Relaxed structures from a DFT study of P at the coincidence interface of Cu(111) with Si-terminated 3C-SiC(111)

They can include metastable forms and reference structures, such as a clean host or a free molecule. Learned potentials proposed many of the starting structures, and made any amorphous part.

A periodic cell (C36Cu90PSi36), relaxed in r2SCAN with the first 31 atoms held:
163
Lattice="8.8487 2.1895 0 -6.3205 6.5684 0 0 0 24.6907" pbc="T T T"
Si -6.311 6.565 21.035
Si -2.102 2.193 21.056
Si 0.854 2.906 21.062
Si 3.801 3.646 21.059
Si -4.214 4.379 21.062
Si -1.255 5.106 21.078
Si 1.691 5.828 21.056
Si -3.354 7.295 21.056
Si -0.404 8.031 21.062
C 4.23 1.941 21.624
C 2.111 4.128 21.624
C 5.064 4.869 21.624
C 1.278 1.195 21.674
C 7.186 2.686 21.674
C -0.829 3.401 21.689
C -2.945 5.589 21.689
C 0.008 6.327 21.689
C 2.941 7.057 21.674
Cu 1.317 2.078 23.549
Cu -1.25 2.238 23.498
Cu 6.401 2.279 23.549
Cu -0.014 4.308 23.487
Cu -2.566 4.429 23.487
Cu -3.741 6.535 23.498
Cu 1.226 6.544 23.498
Cu -6.311 6.565 23.499
Cu -1.185 6.579 23.487
Cu 3.686 6.581 23.549
Cu 3.895 2.175 23.578
Cu 2.481 4.3 23.578
Cu 5.029 4.463 23.578
Cu -0.007 1.451 0.901
Cu 2.556 1.462 0.911
Cu 5.098 1.457 0.902
Cu 1.257 3.62 0.901
Cu 3.802 3.648 0.922
Cu -1.277 3.65 0.877
Cu 6.318 3.662 0.911
Cu 0.018 5.815 0.876
Cu 2.531 5.819 0.91
Cu -5.043 5.855 0.9
Cu -2.505 5.855 0.876
Cu 5.05 5.865 0.901
Cu 1.288 8.015 0.901
Cu -1.25 5.107 2.947
Cu 1.279 0.73 2.967
Cu -2.52 2.925 2.961
Cu 0.004 2.912 2.959
Cu 2.539 2.917 2.978
Cu 5.073 2.914 2.978
Cu 7.597 2.918 2.968
Cu -3.778 5.12 2.958
Cu 1.275 5.101 2.961
Cu 3.808 5.112 2.977
Cu -2.505 7.297 2.96
Cu 0.025 7.292 2.957
Cu 2.545 7.297 2.967
Cu -1.255 2.19 5.028
Cu 1.276 2.184 5.028
Cu 3.805 2.184 5.028
Cu 6.341 2.186 5.029
Cu -2.517 4.385 5.017
Cu 0.012 4.368 5.017
Cu 2.544 4.379 5.028
Cu 5.075 4.374 5.028
Cu -6.304 6.566 5.021
Cu -3.771 6.569 5.025
Cu -1.237 6.566 5.017
Cu 1.282 6.56 5.026
Cu 3.807 6.569 5.028
Cu 0.01 1.455 7.082
Cu 2.549 1.458 7.101
Cu 5.082 1.462 7.083
Cu 1.286 3.639 7.083
Cu 3.812 3.646 7.088
Cu 6.339 3.647 7.102
Cu -1.26 3.655 7.083
Cu -5.033 5.845 7.081
Cu -2.493 5.847 7.082
Cu 0.023 5.818 7.082
Cu 2.55 5.834 7.101
Cu 5.071 5.837 7.083
Cu 1.292 8.018 7.081
Cu 1.276 0.751 9.138
Cu -0.007 2.941 9.115
Cu 7.592 2.895 9.14
Cu -3.732 5.12 9.114
Cu 0.015 7.258 9.115
Cu 2.576 7.293 9.138
Cu -2.527 2.921 9.159
Cu 2.555 2.923 9.162
Cu 5.071 2.919 9.162
Cu -1.24 5.107 9.168
Cu 1.295 5.085 9.158
Cu 3.82 5.098 9.162
Cu -2.491 7.313 9.159
Cu -1.292 2.137 11.188
Cu 6.312 2.106 11.19
Cu 1.227 2.252 11.19
Cu 1.351 6.549 11.186
P -6.302 6.564 11.212
Cu -3.792 6.637 11.187
Cu 3.898 6.588 11.188
Cu 3.793 2.194 11.331
Cu -2.49 4.388 11.266
Cu 0.006 4.386 11.267
Cu 2.566 4.393 11.328
Cu 5.083 4.36 11.332
Cu -1.244 6.548 11.267
Si -2.097 2.181 13.445
Si 0.836 2.935 13.44
Si -4.179 4.378 13.44
Si -1.255 5.104 13.426
Si 1.699 5.836 13.445
Si -3.365 7.297 13.446
Si -0.422 8.001 13.44
Si 3.802 3.646 13.458
Si -6.31 6.563 13.532
C 1.269 1.223 14.103
C 4.222 1.941 14.108
C 7.166 2.662 14.102
C -0.843 3.404 14.115
C 2.115 4.134 14.108
C 5.068 4.861 14.108
C -2.933 5.598 14.115
C 0.011 6.311 14.114
C 2.971 7.049 14.103
Si 1.272 1.218 16.004
Si 4.221 1.942 16.009
Si 7.168 2.668 16.003
Si -0.837 3.404 16.006
Si 2.116 4.134 16.009
Si 5.067 4.861 16.009
Si -2.937 5.594 16.006
Si 0.009 6.317 16.006
Si 2.964 7.049 16.004
C -0.416 1.698 16.626
C 2.536 2.429 16.631
C 5.487 3.158 16.631
C -2.521 3.891 16.637
C 0.43 4.616 16.637
C 3.381 5.349 16.631
C -4.625 6.082 16.626
C -1.674 6.808 16.637
C 1.276 7.535 16.626
Si -0.413 1.7 18.521
Si 2.538 2.428 18.53
Si 5.488 3.16 18.53
Si -2.521 3.892 18.535
Si 0.429 4.615 18.535
Si 3.379 5.348 18.53
Si -4.625 6.079 18.521
Si -1.673 6.809 18.535
Si 1.273 7.537 18.521
C 3.801 3.646 19.144
C -6.311 6.565 19.142
C -2.093 2.188 19.151
C 0.849 2.908 19.153
C -4.21 4.381 19.153
C -1.255 5.105 19.169
C 1.69 5.838 19.151
C -3.362 7.289 19.151
C -0.404 8.026 19.153

A periodic cell (C36Cu90PSi36), relaxed in r2SCAN with the first 31 atoms held:
163
Lattice="8.8487 2.1895 0 -6.3205 6.5684 0 0 0 24.6907" pbc="T T T"
Si -6.311 6.565 21.035
Si -2.102 2.193 21.056
Si 0.854 2.906 21.062
Si 3.801 3.646 21.059
Si -4.214 4.379 21.062
Si -1.255 5.106 21.078
Si 1.691 5.828 21.056
Si -3.354 7.295 21.056
Si -0.404 8.031 21.062
C 4.23 1.941 21.624
C 2.111 4.128 21.624
C 5.064 4.869 21.624
C 1.278 1.195 21.674
C 7.186 2.686 21.674
C -0.829 3.401 21.689
C -2.945 5.589 21.689
C 0.008 6.327 21.689
C 2.941 7.057 21.674
Cu 1.317 2.078 23.549
Cu -1.25 2.238 23.498
Cu 6.401 2.279 23.549
Cu -0.014 4.308 23.487
Cu -2.566 4.429 23.487
Cu -3.741 6.535 23.498
Cu 1.226 6.544 23.498
Cu -6.311 6.565 23.499
Cu -1.185 6.579 23.487
Cu 3.686 6.581 23.549
Cu 3.895 2.175 23.578
Cu 2.481 4.3 23.578
Cu 5.029 4.463 23.578
Cu 0.025 1.403 0.901
Cu 2.586 1.41 0.909
Cu 5.127 1.409 0.9
Cu -1.246 3.603 0.879
Cu 1.289 3.569 0.902
Cu 3.833 3.599 0.918
Cu 6.353 3.615 0.913
Cu -5.01 5.806 0.904
Cu -2.473 5.808 0.874
Cu 0.051 5.766 0.875
Cu 2.563 5.771 0.909
Cu 5.084 5.817 0.905
Cu 1.32 7.964 0.897
Cu -1.186 5.014 2.947
Cu 1.341 0.637 2.971
Cu -2.456 2.83 2.965
Cu 0.067 2.818 2.961
Cu 2.604 2.82 2.975
Cu 5.137 2.821 2.974
Cu 7.661 2.819 2.966
Cu -3.71 5.023 2.959
Cu 1.337 5.003 2.963
Cu 3.867 5.016 2.973
Cu -2.443 7.201 2.961
Cu 0.087 7.197 2.955
Cu 2.61 7.202 2.965
Cu -1.161 2.044 5.023
Cu 3.906 2.04 5.023
Cu 6.433 2.045 5.031
Cu 1.372 2.05 5.032
Cu -2.412 4.242 5.021
Cu 0.108 4.229 5.026
Cu 2.636 4.23 5.029
Cu 5.159 4.241 5.022
Cu -3.68 6.425 5.023
Cu -1.143 6.426 5.021
Cu 1.377 6.419 5.016
Cu 3.904 6.429 5.023
Cu 2.639 8.613 5.024
Cu 0.138 1.269 7.075
Cu 2.677 1.263 7.085
Cu 3.936 3.447 7.084
Cu -1.123 3.451 7.092
Cu 1.411 3.457 7.114
Cu 6.449 3.47 7.087
Cu 0.159 5.635 7.088
Cu 2.675 5.642 7.082
Cu -4.91 5.651 7.084
Cu -2.367 5.66 7.083
Cu 5.206 5.661 7.078
Cu -1.113 7.84 7.098
Cu 1.411 7.831 7.076
Cu 1.432 0.503 9.135
Cu 7.729 2.698 9.111
Cu -3.599 4.904 9.128
Cu -1.094 4.853 9.139
Cu 4.008 4.861 9.11
Cu 0.174 7.042 9.123
Cu 2.711 7.068 9.121
Cu -2.365 2.7 9.169
Cu 0.168 2.668 9.156
Cu 2.712 2.657 9.154
Cu 5.225 2.678 9.183
Cu 1.464 4.861 9.185
Cu -2.336 7.07 9.175
Cu 6.503 1.804 11.203
Cu -1.097 1.895 11.232
Cu 0.224 4.078 11.244
Cu 2.846 4.054 11.211
Cu -1.042 6.227 11.244
P 1.604 6.188 11.215
Cu -3.613 6.344 11.23
Cu 4.05 6.33 11.155
Cu 2.675 8.489 11.151
Cu 1.437 1.927 11.284
Cu -2.322 4.12 11.269
Cu 5.305 4.084 11.297
Cu 4.016 1.879 11.398
Si -0.025 0.068 13.45
Si -2.122 2.23 13.437
Si 0.818 2.982 13.44
Si 3.791 3.697 13.446
Si -4.218 4.425 13.436
Si -1.286 5.139 13.435
Si 2.918 0.776 13.454
Si 5.866 1.497 13.467
Si 1.668 5.914 13.532
C 1.243 1.276 14.108
C 4.186 1.99 14.113
C 7.136 2.716 14.116
C -0.864 3.446 14.118
C 2.094 4.195 14.091
C 5.046 4.911 14.113
C -2.964 5.642 14.109
C -0.024 6.364 14.117
C 2.943 7.116 14.108
Si 1.252 1.256 16.003
Si 4.201 1.978 16.014
Si 7.15 2.705 16.006
Si -0.855 3.436 16.008
Si 2.1 4.172 16.006
Si 5.049 4.896 16.008
Si -2.959 5.629 16.005
Si -0.014 6.354 16.014
Si 2.945 7.094 16.004
C -0.432 1.731 16.63
C 2.517 2.466 16.631
C 5.468 3.191 16.635
C -2.537 3.925 16.637
C 0.413 4.649 16.636
C 3.364 5.386 16.63
C -4.643 6.118 16.628
C -1.695 6.841 16.639
C 1.256 7.569 16.629
Si -0.424 1.719 18.523
Si 2.527 2.45 18.531
Si 5.477 3.18 18.531
Si -2.531 3.911 18.535
Si 0.42 4.635 18.535
Si 3.368 5.369 18.529
Si -4.635 6.1 18.522
Si -1.684 6.828 18.537
Si 1.262 7.556 18.523
C 0 0.013 19.143
C 3.792 3.664 19.145
C 2.948 0.74 19.151
C 5.906 1.475 19.154
C -2.102 2.205 19.151
C 0.84 2.926 19.154
C -4.218 4.399 19.153
C -1.264 5.122 19.168
C 1.681 5.855 19.151

A periodic cell (C36Cu90PSi36), relaxed in r2SCAN with the first 31 atoms held:
163
Lattice="8.8487 2.1895 0 -6.3205 6.5684 0 0 0 24.6907" pbc="T T T"
Si -6.311 6.565 21.035
Si -2.102 2.193 21.056
Si 0.854 2.906 21.062
Si 3.801 3.646 21.059
Si -4.214 4.379 21.062
Si -1.255 5.106 21.078
Si 1.691 5.828 21.056
Si -3.354 7.295 21.056
Si -0.404 8.031 21.062
C 4.23 1.941 21.624
C 2.111 4.128 21.624
C 5.064 4.869 21.624
C 1.278 1.195 21.674
C 7.186 2.686 21.674
C -0.829 3.401 21.689
C -2.945 5.589 21.689
C 0.008 6.327 21.689
C 2.941 7.057 21.674
Cu 1.317 2.078 23.549
Cu -1.25 2.238 23.498
Cu 6.401 2.279 23.549
Cu -0.014 4.308 23.487
Cu -2.566 4.429 23.487
Cu -3.741 6.535 23.498
Cu 1.226 6.544 23.498
Cu -6.311 6.565 23.499
Cu -1.185 6.579 23.487
Cu 3.686 6.581 23.549
Cu 3.895 2.175 23.578
Cu 2.481 4.3 23.578
Cu 5.029 4.463 23.578
Cu -0.034 1.509 0.898
Cu 2.531 1.516 0.913
Cu 5.072 1.51 0.909
Cu -1.305 3.703 0.876
Cu 1.23 3.674 0.902
Cu 3.776 3.704 0.919
Cu 6.293 3.714 0.907
Cu -5.069 5.91 0.899
Cu -2.53 5.908 0.875
Cu -0.008 5.869 0.878
Cu 2.502 5.876 0.909
Cu 5.023 5.919 0.901
Cu 1.259 8.069 0.904
Cu -1.302 5.213 2.947
Cu 1.223 0.84 2.961
Cu -2.575 3.03 2.961
Cu -0.051 3.023 2.961
Cu 2.49 3.022 2.977
Cu 5.021 3.024 2.976
Cu 7.545 3.026 2.963
Cu -3.828 5.226 2.959
Cu 1.225 5.203 2.961
Cu 3.752 5.218 2.976
Cu -2.557 7.402 2.964
Cu -0.027 7.395 2.965
Cu 2.492 7.405 2.966
Cu -0.063 0.157 5.023
Cu -1.335 2.349 5.024
Cu 1.197 2.345 5.019
Cu 3.736 2.343 5.032
Cu 6.268 2.342 5.023
Cu -2.588 4.536 5.021
Cu -0.067 4.532 5.026
Cu 2.465 4.528 5.033
Cu 4.987 4.535 5.03
Cu -3.856 6.73 5.017
Cu -1.321 6.724 5.023
Cu 1.206 6.709 5.023
Cu 3.73 6.727 5.022
Cu -0.092 1.671 7.073
Cu 2.449 1.678 7.081
Cu 4.993 1.673 7.09
Cu 1.173 3.848 7.096
Cu -1.352 3.859 7.103
Cu 3.705 3.853 7.115
Cu 6.226 3.86 7.081
Cu -5.137 6.048 7.075
Cu -0.087 6.043 7.089
Cu 2.452 6.034 7.089
Cu -2.614 6.056 7.074
Cu 4.966 6.053 7.087
Cu 1.187 8.217 7.072
Cu 1.169 0.982 9.093
Cu 3.722 1.011 9.129
Cu 7.455 3.139 9.099
Cu -2.662 3.186 9.145
Cu -1.391 5.384 9.142
Cu 1.158 5.383 9.132
Cu 2.445 7.545 9.138
Cu -0.13 3.167 9.162
Cu 2.408 3.187 9.177
Cu 4.953 3.187 9.182
Cu -3.889 5.389 9.151
Cu 3.698 5.367 9.175
Cu -0.09 7.541 9.163
Cu -0.068 0.312 11.147
Cu -1.466 2.421 11.164
Cu 6.191 2.443 11.247
P 1.004 2.598 11.216
Cu -0.183 4.725 11.195
Cu 1.178 6.884 11.248
Cu -3.89 6.972 11.178
Cu 3.619 2.56 11.268
Cu -2.648 4.701 11.28
Cu 2.385 4.747 11.268
Cu -1.396 6.907 11.274
Cu 3.73 6.902 11.254
Cu 4.926 4.679 11.39
Si 6.774 4.305 13.442
Si -1.217 5.057 13.425
Si 1.718 5.8 13.438
Si -3.312 7.245 13.45
Si -0.39 7.967 13.438
Si 0.886 2.843 13.532
Si 3.827 3.6 13.466
Si -4.157 4.329 13.453
Si 2.568 8.693 13.451
C 1.31 1.15 14.119
C 4.254 1.9 14.125
C 7.2 2.614 14.11
C -0.806 3.346 14.095
C 2.137 4.087 14.103
C 5.097 4.815 14.11
C -2.898 5.543 14.112
C 0.036 6.273 14.114
C 2.996 6.997 14.107
Si 1.298 1.171 16.01
Si 4.245 1.91 16.015
Si 7.191 2.634 16.002
Si -0.815 3.364 16.003
Si 2.134 4.099 16.012
Si 5.087 4.826 16.012
Si -2.913 5.556 16.007
Si 0.03 6.287 16.006
Si 2.984 7.014 16.003
C -0.393 1.663 16.626
C 2.555 2.396 16.635
C 5.509 3.127 16.636
C -2.498 3.855 16.635
C 0.446 4.584 16.634
C 3.399 5.315 16.632
C -4.602 6.041 16.631
C -1.654 6.776 16.639
C 1.296 7.503 16.627
Si -0.401 1.68 18.521
Si 2.549 2.409 18.532
Si 5.5 3.142 18.532
Si -2.508 3.871 18.535
Si 0.439 4.596 18.535
Si 3.389 5.328 18.531
Si -4.612 6.057 18.523
Si -1.661 6.79 18.536
Si 1.285 7.518 18.521
C 3.812 3.628 19.146
C -6.3 6.547 19.142
C -2.081 2.171 19.152
C 0.859 2.892 19.154
C -1.245 5.088 19.169
C 1.7 5.821 19.151
C 4.65 6.551 19.153
C -3.352 7.272 19.152
C -0.394 8.009 19.154

A periodic cell (C36Cu90PSi36), relaxed in r2SCAN with the first 31 atoms held:
163
Lattice="8.8487 2.1895 0 -6.3205 6.5684 0 0 0 24.6907" pbc="T T T"
Si -6.311 6.565 21.035
Si -2.102 2.193 21.056
Si 0.854 2.906 21.062
Si 3.801 3.646 21.059
Si -4.214 4.379 21.062
Si -1.255 5.106 21.078
Si 1.691 5.828 21.056
Si -3.354 7.295 21.056
Si -0.404 8.031 21.062
C 4.23 1.941 21.624
C 2.111 4.128 21.624
C 5.064 4.869 21.624
C 1.278 1.195 21.674
C 7.186 2.686 21.674
C -0.829 3.401 21.689
C -2.945 5.589 21.689
C 0.008 6.327 21.689
C 2.941 7.057 21.674
Cu 1.317 2.078 23.549
Cu -1.25 2.238 23.498
Cu 6.401 2.279 23.549
Cu -0.014 4.308 23.487
Cu -2.566 4.429 23.487
Cu -3.741 6.535 23.498
Cu 1.226 6.544 23.498
Cu -6.311 6.565 23.499
Cu -1.185 6.579 23.487
Cu 3.686 6.581 23.549
Cu 3.895 2.175 23.578
Cu 2.481 4.3 23.578
Cu 5.029 4.463 23.578
Cu -0.083 1.504 0.898
Cu 2.484 1.512 0.914
Cu 5.024 1.506 0.912
Cu -1.353 3.702 0.87
Cu 1.184 3.673 0.899
Cu 3.729 3.699 0.922
Cu 6.243 3.711 0.908
Cu -5.12 5.909 0.899
Cu -2.578 5.904 0.877
Cu -0.057 5.866 0.878
Cu 2.453 5.877 0.905
Cu 4.973 5.917 0.896
Cu 1.209 8.066 0.907
Cu -0.146 3.019 2.948
Cu -1.4 5.209 2.949
Cu 1.127 0.834 2.966
Cu -2.67 3.029 2.95
Cu 2.395 3.018 2.975
Cu 4.929 3.018 2.978
Cu 7.447 3.018 2.966
Cu -3.93 5.221 2.954
Cu 1.13 5.2 2.961
Cu 3.655 5.215 2.974
Cu -2.654 7.396 2.967
Cu -0.123 7.386 2.969
Cu 2.394 7.398 2.97
Cu -1.476 2.343 5.008
Cu 1.054 2.342 5.014
Cu 3.595 2.338 5.028
Cu 6.121 2.325 5.027
Cu 8.64 2.337 5.022
Cu -2.745 4.534 5.012
Cu -0.21 4.525 5.015
Cu 2.323 4.522 5.035
Cu 4.854 4.53 5.02
Cu -3.995 6.718 5.025
Cu -1.465 6.712 5.035
Cu 1.061 6.701 5.039
Cu 3.578 6.719 5.029
Cu -0.278 1.658 7.055
Cu 2.26 1.668 7.064
Cu 4.791 1.657 7.096
Cu 0.986 3.846 7.085
Cu 3.536 3.849 7.098
Cu 6.051 3.837 7.066
Cu -1.56 3.855 7.065
Cu -5.339 6.044 7.083
Cu -2.803 6.039 7.105
Cu -0.28 6.019 7.112
Cu 2.251 6.02 7.12
Cu 4.762 6.044 7.081
Cu 0.999 8.206 7.084
Cu 0.934 1.01 9.12
Cu 3.453 1.005 9.132
Cu -2.917 3.139 9.099
Cu 7.264 3.146 9.112
Cu -0.369 3.15 9.08
Cu 2.204 3.183 9.136
Cu -4.166 5.376 9.142
Cu -0.322 7.548 9.143
Cu 4.738 3.158 9.172
Cu 0.912 5.333 9.191
Cu -1.636 5.351 9.185
Cu 3.451 5.353 9.206
Cu 2.193 7.525 9.168
Cu -1.693 2.44 11.145
Cu 5.969 2.448 11.23
Cu 8.526 2.489 11.163
Cu 0.807 2.621 11.159
Cu -3.053 4.606 11.198
P -0.662 4.715 11.225
Cu -4.16 6.923 11.214
Cu -1.689 6.932 11.224
Cu 3.355 2.526 11.259
Cu 4.645 4.61 11.332
Cu 2.119 4.723 11.316
Cu 0.85 6.838 11.284
Cu 3.376 6.882 11.373
Si -2.024 2.113 13.445
Si -4.108 4.312 13.448
Si -6.209 6.523 13.45
Si -3.26 7.246 13.428
Si -0.336 7.972 13.433
Si 0.949 2.845 13.471
Si 3.869 3.59 13.454
Si -1.129 5.022 13.527
Si 1.795 5.813 13.474
C 1.375 1.154 14.122
C 4.305 1.894 14.118
C 7.258 2.61 14.106
C -0.748 3.325 14.126
C 2.188 4.094 14.118
C 5.142 4.804 14.112
C -2.833 5.533 14.084
C 0.097 6.274 14.116
C 3.061 7.014 14.117
Si 1.341 1.174 16.008
Si 4.282 1.908 16.009
Si 7.234 2.632 16.001
Si -0.774 3.354 16.016
Si 2.171 4.101 16.017
Si 5.121 4.822 16.01
Si -2.872 5.551 16.001
Si 0.073 6.287 16.016
Si 3.028 7.018 16.012
C -0.352 1.656 16.633
C 2.593 2.398 16.635
C 5.546 3.123 16.633
C -2.464 3.852 16.635
C 0.481 4.583 16.642
C 3.435 5.317 16.637
C -4.559 6.042 16.629
C -1.618 6.774 16.635
C 1.335 7.503 16.631
Si -0.378 1.677 18.524
Si 2.572 2.409 18.532
Si 5.521 3.14 18.53
Si -2.489 3.87 18.536
Si 0.46 4.595 18.539
Si 3.411 5.328 18.533
Si -4.588 6.057 18.524
Si -1.641 6.788 18.535
Si 1.307 7.517 18.524
C 3.832 3.628 19.146
C -6.28 6.545 19.143
C -2.062 2.169 19.152
C 0.879 2.89 19.155
C -4.18 4.362 19.155
C -1.228 5.087 19.169
C 1.719 5.82 19.152
C -3.332 7.272 19.152
C -0.376 8.008 19.153

A periodic cell (C36Cu90PSi36), relaxed in r2SCAN with the first 31 atoms held:
163
Lattice="8.8487 2.1895 0 -6.3205 6.5684 0 0 0 24.6907" pbc="T T T"
Si -6.311 6.565 21.035
Si -2.102 2.193 21.056
Si 0.854 2.906 21.062
Si 3.801 3.646 21.059
Si -4.214 4.379 21.062
Si -1.255 5.106 21.078
Si 1.691 5.828 21.056
Si -3.354 7.295 21.056
Si -0.404 8.031 21.062
C 4.23 1.941 21.624
C 2.111 4.128 21.624
C 5.064 4.869 21.624
C 1.278 1.195 21.674
C 7.186 2.686 21.674
C -0.829 3.401 21.689
C -2.945 5.589 21.689
C 0.008 6.327 21.689
C 2.941 7.057 21.674
Cu 1.317 2.078 23.549
Cu -1.25 2.238 23.498
Cu 6.401 2.279 23.549
Cu -0.014 4.308 23.487
Cu -2.566 4.429 23.487
Cu -3.741 6.535 23.498
Cu 1.226 6.544 23.498
Cu -6.311 6.565 23.499
Cu -1.185 6.579 23.487
Cu 3.686 6.581 23.549
Cu 3.895 2.175 23.578
Cu 2.481 4.3 23.578
Cu 5.029 4.463 23.578
Cu 0.004 1.446 0.899
Cu 2.566 1.456 0.91
Cu 5.107 1.452 0.905
Cu -1.268 3.645 0.877
Cu 1.268 3.613 0.906
Cu 3.813 3.642 0.92
Cu 6.329 3.658 0.91
Cu -5.033 5.848 0.901
Cu 0.027 5.809 0.876
Cu 2.54 5.815 0.91
Cu -2.495 5.85 0.878
Cu 5.059 5.861 0.902
Cu 1.297 8.008 0.9
Cu -1.231 5.096 2.948
Cu 1.298 0.72 2.964
Cu -2.506 2.916 2.959
Cu 0.022 2.899 2.959
Cu 2.562 2.909 2.98
Cu 5.093 2.904 2.976
Cu 7.616 2.906 2.963
Cu -3.759 5.107 2.962
Cu 1.292 5.087 2.963
Cu 3.821 5.1 2.976
Cu -2.49 7.288 2.964
Cu 0.042 7.278 2.96
Cu 2.563 7.285 2.965
Cu -1.231 2.179 5.019
Cu 1.312 2.173 5.019
Cu 3.845 2.171 5.036
Cu 6.374 2.168 5.028
Cu -2.481 4.368 5.026
Cu 0.043 4.351 5.024
Cu 2.573 4.364 5.042
Cu 5.099 4.359 5.025
Cu 1.31 6.54 5.026
Cu -6.274 6.553 5.016
Cu -3.746 6.551 5.03
Cu -1.214 6.551 5.02
Cu 3.838 6.552 5.029
Cu 0.053 1.459 7.05
Cu 2.596 1.436 7.089
Cu 5.134 1.44 7.098
Cu -1.214 3.628 7.1
Cu 1.327 3.619 7.095
Cu 3.847 3.626 7.106
Cu 6.373 3.623 7.088
Cu -5.004 5.817 7.078
Cu -2.471 5.824 7.092
Cu 0.039 5.795 7.078
Cu 2.584 5.817 7.106
Cu 5.126 5.803 7.078
Cu 1.33 7.997 7.068
Cu 1.34 0.717 9.114
Cu 0.047 2.873 9.148
Cu 7.636 2.896 9.108
Cu -3.703 5.102 9.134
Cu 0.104 7.251 9.147
Cu -2.491 2.9 9.166
Cu 2.606 2.876 9.183
Cu 5.123 2.898 9.179
Cu 1.319 5.025 9.156
Cu -1.192 5.077 9.177
Cu 3.848 5.071 9.182
Cu -2.42 7.284 9.16
P 2.634 7.252 9.157
Cu -6.263 6.51 11.117
Cu -1.252 2.119 11.196
Cu 6.373 2.101 11.229
Cu 1.276 2.168 11.221
Cu 1.417 6.469 11.177
Cu -3.695 6.613 11.195
Cu 3.944 6.569 11.203
Cu 0.062 4.323 11.274
Cu 5.13 4.341 11.342
Cu -2.441 4.374 11.265
Cu -1.145 6.516 11.269
Cu 3.862 2.153 11.37
Cu 2.616 4.319 11.359
Si 8.843 2.19 13.439
Si 0.83 2.942 13.445
Si 6.741 4.369 13.445
Si -1.268 5.108 13.43
Si 1.693 5.851 13.447
Si 2.935 0.742 13.454
Si 3.797 3.652 13.473
Si -4.202 4.384 13.455
Si -0.438 8.011 13.459
C 1.251 1.229 14.1
C 4.207 1.946 14.118
C 7.155 2.666 14.102
C -0.853 3.409 14.11
C 2.106 4.145 14.107
C 5.061 4.869 14.113
C -2.948 5.605 14.108
C -0.001 6.317 14.11
C 2.957 7.06 14.109
Si 1.26 1.222 15.997
Si 4.211 1.947 16.016
Si 7.161 2.671 15.998
Si -0.845 3.407 16.005
Si 2.109 4.14 16.01
Si 5.06 4.865 16.013
Si -2.948 5.6 16.006
Si 0.001 6.323 16.006
Si 2.954 7.057 16
C -0.425 1.702 16.625
C 2.526 2.434 16.632
C 5.48 3.162 16.634
C -2.528 3.897 16.636
C 0.421 4.62 16.635
C 3.374 5.355 16.633
C -4.634 6.088 16.625
C -1.682 6.812 16.637
C 1.267 7.539 16.626
Si -0.418 1.702 18.52
Si 2.532 2.431 18.53
Si 5.483 3.163 18.531
Si -2.526 3.895 18.535
Si 0.425 4.618 18.535
Si 3.374 5.351 18.53
Si -4.63 6.082 18.52
Si -1.677 6.811 18.536
Si 1.268 7.539 18.52
C 3.797 3.648 19.145
C -6.316 6.567 19.142
C -2.097 2.191 19.151
C 0.844 2.91 19.154
C -4.214 4.384 19.153
C -1.259 5.108 19.169
C 1.686 5.84 19.151
C -3.367 7.292 19.151
C -0.408 8.028 19.154
